Relaxed point defects in Ga2Te3 (Cc)

Each is one defect in a periodic cell, named by the atoms that it adds and removes. Nearby atoms may have rearranged, and its site needn't be the most stable one. Unless it was free, the lattice is the bulk crystal's, which may come from another functional.

One Ga vacancy (Ga23Te36, net moment 0.5 μB), relaxed in r2SCAN+rVV10:
59
Lattice="-8.5289 -6.317 -6.8104 -8.5289 6.317 -6.8104 -12.4239 0 -27.2754" pbc="T T T"
Te -23.08 -1.013 -34.867
Te -23.282 3.27 -34.85
Ga -24.582 1.06 -34.139
Te -20.87 -1.019 -31.703
Te -24.281 0.977 -31.472
Te -20.862 3.006 -31.524
Ga -21.978 -3.131 -30.734
Ga -18.497 -1.094 -30.738
Ga -18.318 3.167 -30.733
Te -18.427 -5.278 -28.299
Te -21.984 1.029 -28.304
Te -18.109 -0.962 -28.096
Te -18.301 3.271 -28.055
Te -14.234 1.042 -27.585
Ga -19.415 -3.138 -27.288
Ga -19.628 1.082 -27.315
Ga -15.785 3.114 -27.161
Te -12.576 1.026 -25.299
Te -16.073 -1.072 -24.833
Te -19.315 1.015 -24.667
Te -16.035 3.058 -24.538
Ga -13.657 -1.091 -24
Ga -20.808 -1.049 -23.9
Ga -17.074 -3.201 -23.839
Te -13.232 -0.966 -21.361
Te -17.091 1.028 -21.418
Te -13.445 3.308 -21.277
Te -17.091 -3.013 -21.192
Ga -14.51 -3.155 -20.513
Ga -14.712 1.085 -20.478
Te -11.096 -1.009 -18.051
Te -14.657 -3.315 -17.865
Te -14.441 0.98 -17.845
Te -11.084 2.99 -17.829
Ga -12.125 -3.143 -17.058
Ga -15.918 -1.096 -17.01
Ga -8.755 -1.026 -17.037
Ga -15.646 3.226 -17.009
Te -12.173 1.058 -14.607
Te -11.844 5.38 -14.465
Te -12.208 -2.961 -14.391
Te -15.576 -0.983 -14.446
Te -8.366 -0.994 -14.402
Ga -13.239 3.243 -13.728
Ga -9.662 -3.188 -13.609
Ga -9.828 1.083 -13.618
Te -6.076 -1.023 -11.336
Te -13.389 -0.996 -11.21
Te -9.776 5.299 -11.159
Te -9.508 0.985 -10.976
Te -9.71 -3.299 -10.934
Ga -11.015 -1.081 -10.243
Ga -10.84 3.159 -10.228
Te -7.245 0.902 -7.799
Te -7.203 -3.05 -7.609
Ga -4.865 1.074 -6.874
Ga -8.23 3.145 -6.936
Te -4.848 -3.317 -4.249
Te -4.583 0.988 -4.205
